Relaxed structures from a DFT study of cyclo[CH(SiCl)CHCHCHCH] adsorbed on Si-terminated C54-TiSi2(111)

They can include metastable forms and reference structures, such as a clean host or a free molecule. Learned potentials proposed many of the starting structures, and made any amorphous part.

A slab (C5ClH5Si49Ti24), relaxed in rev-vdW-DF2 with the first 30 atoms held:
84
Lattice="11.8869 0 0 -3.2621 11.4608 0 0 0 25" pbc="T T F"
Si 0.07 2.651 6
Si 6.014 2.651 6
Si 2.945 6.471 6
Si 8.889 6.471 6
Si -0.123 10.292 6
Si 5.82 10.292 6
Si 3.042 1.896 6.934
Si 8.986 1.896 6.934
Si -0.026 5.716 6.934
Si 5.917 5.716 6.934
Si 2.849 9.536 6.934
Si 8.792 9.536 6.934
Ti 5.072 0.384 7.256
Ti 11.016 0.384 7.256
Ti 2.004 4.204 7.256
Ti 7.947 4.204 7.256
Ti -1.065 8.024 7.256
Ti 4.879 8.024 7.256
Ti -0.968 3.448 8.19
Ti 4.975 3.448 8.19
Ti 1.907 7.269 8.19
Ti 7.85 7.269 8.19
Ti -1.162 11.089 8.19
Ti 4.782 11.089 8.19
Si 1.062 1.936 8.512
Si 7.005 1.936 8.512
Si 3.937 5.757 8.512
Si 9.88 5.757 8.512
Si 0.868 9.577 8.512
Si 6.812 9.577 8.512
Si 3.981 1.228 9.434
Si 0.921 5.021 9.45
Si -2.159 8.869 9.442
Si 9.921 1.195 9.476
Si 6.87 5.026 9.464
Si 3.809 8.852 9.459
Si 8.854 3.445 9.74
Si 2.927 3.462 9.731
Si -0.169 7.268 9.721
Si 5.806 7.282 9.736
Si 2.726 11.084 9.738
Si 8.677 11.116 9.733
Si -0.049 2.68 10.549
Si 5.868 2.689 10.534
Si 2.845 6.52 10.515
Si 8.775 6.546 10.531
Si 5.713 10.313 10.502
Si -0.259 10.36 10.573
Ti 2.005 1.203 11.129
Ti -1.087 4.982 11.104
Ti 4.867 5.015 11.147
Ti 1.796 8.816 11.091
Ti 7.896 1.134 11.187
Ti 7.756 8.842 11.169
Ti 4.896 0.497 11.821
Ti 10.892 0.427 11.911
Ti 1.866 4.26 11.885
Ti 7.81 4.279 11.913
Ti 4.713 8.121 11.877
Ti -1.173 8.101 11.956
Si 0.745 6.516 12.234
Si 9.739 2.73 12.254
Si 3.806 2.763 12.287
Si 6.68 6.604 12.252
Si -2.185 10.437 12.269
Si 3.276 10.179 12.828
Si 5.708 10.423 12.819
Si 6.155 2.606 12.894
Si 0.18 2.65 12.913
Si 9.007 6.446 12.881
Si 3.068 6.454 12.874
Si 0.227 10.08 13.002
Si -0.399 7.491 14.244
C 2.575 10.057 14.72
C 1.016 9.962 14.792
H 2.962 10.959 15.223
C 0.68 8.591 15.43
C 3.033 8.792 15.355
H 0.599 10.795 15.379
Cl -0.772 5.808 15.477
H 4.091 8.546 15.477
C 2.017 7.984 15.724
H 2.128 7.003 16.188
H 0.063 8.684 16.344

A slab (C5ClH5Si49Ti24), relaxed in rev-vdW-DF2 with the first 30 atoms held:
84
Lattice="11.8869 0 0 -3.2621 11.4608 0 0 0 25" pbc="T T F"
Si 0.07 2.651 6
Si 6.014 2.651 6
Si 2.945 6.471 6
Si 8.889 6.471 6
Si -0.123 10.292 6
Si 5.82 10.292 6
Si 3.042 1.896 6.934
Si 8.986 1.896 6.934
Si -0.026 5.716 6.934
Si 5.917 5.716 6.934
Si 2.849 9.536 6.934
Si 8.792 9.536 6.934
Ti 5.072 0.384 7.256
Ti 11.016 0.384 7.256
Ti 2.004 4.204 7.256
Ti 7.947 4.204 7.256
Ti -1.065 8.024 7.256
Ti 4.879 8.024 7.256
Ti -0.968 3.448 8.19
Ti 4.975 3.448 8.19
Ti 1.907 7.269 8.19
Ti 7.85 7.269 8.19
Ti -1.162 11.089 8.19
Ti 4.782 11.089 8.19
Si 1.062 1.936 8.512
Si 7.005 1.936 8.512
Si 3.937 5.757 8.512
Si 9.88 5.757 8.512
Si 0.868 9.577 8.512
Si 6.812 9.577 8.512
Si 6.85 5.055 9.436
Si 3.988 1.208 9.457
Si 9.943 1.21 9.46
Si 0.928 5.034 9.454
Si -2.144 8.854 9.457
Si 3.797 8.852 9.458
Si 8.85 3.448 9.72
Si 2.925 3.457 9.732
Si -0.149 7.277 9.73
Si 5.796 7.287 9.736
Si 2.721 11.093 9.732
Si 8.676 11.098 9.741
Si -0.025 2.712 10.53
Si 2.82 6.525 10.537
Si 8.771 6.519 10.519
Si -0.252 10.34 10.544
Si 5.706 10.33 10.539
Si 5.908 2.716 10.553
Ti 1.992 1.185 11.144
Ti 7.93 1.165 11.106
Ti -1.071 5.003 11.126
Ti 4.855 5.006 11.133
Ti 1.794 8.827 11.126
Ti 7.738 8.811 11.144
Ti 4.918 0.441 11.906
Ti 10.878 0.451 11.9
Ti 1.855 4.281 11.887
Ti 7.825 4.278 11.922
Ti -1.21 8.09 11.892
Ti 4.728 8.094 11.89
Si 9.739 2.736 12.226
Si 3.807 2.769 12.258
Si 0.728 6.577 12.275
Si 6.661 6.558 12.257
Si -2.333 10.384 12.271
Si 3.609 10.39 12.257
Si 6.115 2.529 12.905
Si 0.173 2.631 12.895
Si 3.065 6.443 12.895
Si 9.014 6.438 12.878
Si 0.005 10.242 12.906
Si 5.938 10.278 12.899
Si 7.916 3.662 14.312
Cl 8.639 1.949 15.33
H 5.379 5.696 15.323
H 6.835 7.926 15.282
C 7.193 6.929 15.54
C 6.439 5.782 15.557
C 7.306 4.653 15.905
C 8.554 6.604 15.891
H 9.372 7.319 15.96
C 8.636 5.257 16.167
H 9.51 4.708 16.512
H 6.926 3.87 16.574

A slab (C5ClH5Si49Ti24), relaxed in rev-vdW-DF2 with the first 30 atoms held:
84
Lattice="11.8869 0 0 -3.2621 11.4608 0 0 0 25" pbc="T T F"
Si 0.07 2.651 6
Si 6.014 2.651 6
Si 2.945 6.471 6
Si 8.889 6.471 6
Si -0.123 10.292 6
Si 5.82 10.292 6
Si 3.042 1.896 6.934
Si 8.986 1.896 6.934
Si -0.026 5.716 6.934
Si 5.917 5.716 6.934
Si 2.849 9.536 6.934
Si 8.792 9.536 6.934
Ti 5.072 0.384 7.256
Ti 11.016 0.384 7.256
Ti 2.004 4.204 7.256
Ti 7.947 4.204 7.256
Ti -1.065 8.024 7.256
Ti 4.879 8.024 7.256
Ti -0.968 3.448 8.19
Ti 4.975 3.448 8.19
Ti 1.907 7.269 8.19
Ti 7.85 7.269 8.19
Ti -1.162 11.089 8.19
Ti 4.782 11.089 8.19
Si 1.062 1.936 8.512
Si 7.005 1.936 8.512
Si 3.937 5.757 8.512
Si 9.88 5.757 8.512
Si 0.868 9.577 8.512
Si 6.812 9.577 8.512
Si 3.995 1.226 9.443
Si 0.905 5.045 9.433
Si 9.938 1.204 9.454
Si 6.862 5.016 9.479
Si -2.158 8.848 9.451
Si 3.811 8.842 9.463
Si 2.913 3.448 9.739
Si 8.877 3.454 9.735
Si -0.153 7.288 9.728
Si 5.8 7.273 9.746
Si 2.737 11.082 9.722
Si 8.668 11.095 9.716
Si 5.905 2.656 10.5
Si 2.816 6.493 10.537
Si 8.762 6.521 10.549
Si 5.709 10.343 10.537
Si -0.072 2.723 10.604
Si -0.229 10.35 10.561
Ti 1.986 1.187 11.067
Ti -1.08 5.026 11.096
Ti 1.798 8.814 11.107
Ti 7.741 8.826 11.148
Ti 7.969 1.193 11.157
Ti 4.834 4.942 11.199
Ti 1.807 4.292 11.837
Ti 10.901 0.437 11.89
Ti 4.93 0.453 11.876
Ti 7.863 4.237 11.913
Ti -1.221 8.08 11.905
Ti 4.74 8.08 11.91
Si 6.687 6.536 12.248
Si -2.278 10.406 12.22
Si 9.981 2.782 12.322
Si 0.731 6.571 12.261
Si 3.587 10.387 12.269
Si 3.524 2.565 12.748
Si 5.99 2.738 12.818
Si 3.074 6.416 12.896
Si 9.033 6.409 12.914
Si 0.047 10.102 12.922
Si 5.921 10.278 12.901
Si 0.501 2.308 13.046
Si 4.725 0.186 14.312
C 2.975 2.51 14.658
C 1.423 2.356 14.807
H 3.307 3.458 15.108
H 0.966 3.212 15.335
C 3.596 1.297 15.412
C 1.244 1.069 15.537
Cl 2.353 10.339 15.705
H 0.26 0.654 15.765
C 2.414 0.494 15.869
H 4.232 1.611 16.262
H -0.744 11.015 16.414

A slab (C5ClH5Si49Ti24), relaxed in rev-vdW-DF2 with the first 30 atoms held:
84
Lattice="11.8869 0 0 -3.2621 11.4608 0 0 0 25" pbc="T T F"
Si 0.07 2.651 6
Si 6.014 2.651 6
Si 2.945 6.471 6
Si 8.889 6.471 6
Si -0.123 10.292 6
Si 5.82 10.292 6
Si 3.042 1.896 6.934
Si 8.986 1.896 6.934
Si -0.026 5.716 6.934
Si 5.917 5.716 6.934
Si 2.849 9.536 6.934
Si 8.792 9.536 6.934
Ti 5.072 0.384 7.256
Ti 11.016 0.384 7.256
Ti 2.004 4.204 7.256
Ti 7.947 4.204 7.256
Ti -1.065 8.024 7.256
Ti 4.879 8.024 7.256
Ti -0.968 3.448 8.19
Ti 4.975 3.448 8.19
Ti 1.907 7.269 8.19
Ti 7.85 7.269 8.19
Ti -1.162 11.089 8.19
Ti 4.782 11.089 8.19
Si 1.062 1.936 8.512
Si 7.005 1.936 8.512
Si 3.937 5.757 8.512
Si 9.88 5.757 8.512
Si 0.868 9.577 8.512
Si 6.812 9.577 8.512
Si 9.923 1.215 9.438
Si 0.896 5.027 9.438
Si 3.823 8.839 9.448
Si 4.005 1.215 9.489
Si 6.868 5.017 9.464
Si -2.139 8.855 9.464
Si 2.91 3.467 9.738
Si 8.872 3.46 9.722
Si -0.155 7.282 9.709
Si 5.807 7.259 9.733
Si 2.737 11.079 9.734
Si 8.634 11.108 9.725
Si 5.903 2.671 10.494
Si 2.82 6.475 10.522
Si 8.767 6.512 10.543
Si 5.72 10.345 10.517
Si -0.09 2.727 10.574
Si -0.214 10.358 10.609
Ti 1.957 1.243 11.137
Ti 7.955 1.171 11.141
Ti -1.082 5.02 11.113
Ti 1.821 8.797 11.085
Ti 7.741 8.799 11.126
Ti 4.877 4.979 11.174
Ti 4.935 0.44 11.892
Ti 1.845 4.266 11.892
Ti 7.867 4.252 11.893
Ti -1.174 8.077 11.897
Ti 4.755 8.071 11.879
Ti 10.861 0.39 11.97
Si 0.766 6.54 12.208
Si 9.928 2.761 12.279
Si 6.704 6.545 12.26
Si 3.544 10.328 12.273
Si -2.183 10.392 12.258
Si 3.797 2.772 12.707
Si 6.209 2.574 12.813
Si 3.083 6.46 12.869
Si 9.031 6.472 12.907
Si 5.84 10.242 12.867
Si 0.384 2.369 13.014
Si 0.367 9.82 13.038
Si 2.737 0.519 13.397
Cl 8.516 10.874 14.291
C 3.411 2.798 14.68
C 2.393 1.654 14.918
C 1.013 2.368 14.874
C 2.669 4.033 15.075
H 4.37 2.644 15.197
C 1.344 3.796 15.181
H 3.16 4.992 15.247
H 0.58 4.546 15.397
H 0.252 1.907 15.518
H 2.545 1.148 15.886

A slab (C5ClH5Si49Ti24), relaxed in rev-vdW-DF2 with the first 30 atoms held:
84
Lattice="11.8869 0 0 -3.2621 11.4608 0 0 0 25" pbc="T T F"
Si 0.07 2.651 6
Si 6.014 2.651 6
Si 2.945 6.471 6
Si 8.889 6.471 6
Si -0.123 10.292 6
Si 5.82 10.292 6
Si 3.042 1.896 6.934
Si 8.986 1.896 6.934
Si -0.026 5.716 6.934
Si 5.917 5.716 6.934
Si 2.849 9.536 6.934
Si 8.792 9.536 6.934
Ti 5.072 0.384 7.256
Ti 11.016 0.384 7.256
Ti 2.004 4.204 7.256
Ti 7.947 4.204 7.256
Ti -1.065 8.024 7.256
Ti 4.879 8.024 7.256
Ti -0.968 3.448 8.19
Ti 4.975 3.448 8.19
Ti 1.907 7.269 8.19
Ti 7.85 7.269 8.19
Ti -1.162 11.089 8.19
Ti 4.782 11.089 8.19
Si 1.062 1.936 8.512
Si 7.005 1.936 8.512
Si 3.937 5.757 8.512
Si 9.88 5.757 8.512
Si 0.868 9.577 8.512
Si 6.812 9.577 8.512
Si 6.85 5.055 9.436
Si 3.988 1.208 9.456
Si 9.944 1.211 9.46
Si 0.927 5.035 9.455
Si -2.144 8.854 9.458
Si 3.796 8.853 9.457
Si 8.851 3.448 9.72
Si 2.924 3.456 9.731
Si -0.15 7.277 9.731
Si 5.795 7.287 9.735
Si 2.721 11.094 9.732
Si 8.676 11.098 9.741
Si -0.025 2.712 10.53
Si 2.819 6.525 10.537
Si 8.771 6.518 10.521
Si -0.252 10.34 10.544
Si 5.706 10.33 10.538
Si 5.909 2.717 10.558
Ti 1.993 1.186 11.144
Ti 7.93 1.165 11.106
Ti -1.071 5.003 11.127
Ti 4.854 5.006 11.13
Ti 1.794 8.826 11.127
Ti 7.737 8.811 11.145
Ti 4.917 0.439 11.906
Ti 10.878 0.452 11.899
Ti 1.857 4.28 11.888
Ti 7.824 4.277 11.919
Ti -1.211 8.089 11.893
Ti 4.728 8.096 11.887
Si 9.739 2.737 12.224
Si 3.812 2.77 12.256
Si 0.728 6.576 12.275
Si 6.657 6.555 12.261
Si -2.333 10.384 12.27
Si 3.608 10.389 12.257
Si 6.121 2.518 12.913
Si 0.172 2.632 12.894
Si 3.064 6.445 12.894
Si 9.008 6.443 12.88
Si 0.004 10.24 12.906
Si 5.937 10.28 12.898
Si 7.901 3.671 14.313
Cl 8.691 1.999 15.347
H 5.269 5.561 15.273
H 6.562 7.89 15.252
C 6.317 5.724 15.522
C 6.987 6.921 15.513
C 7.257 4.659 15.889
C 8.362 6.694 15.889
H 9.126 7.467 15.968
C 8.536 5.359 16.168
H 9.445 4.873 16.52
H 6.921 3.869 16.573
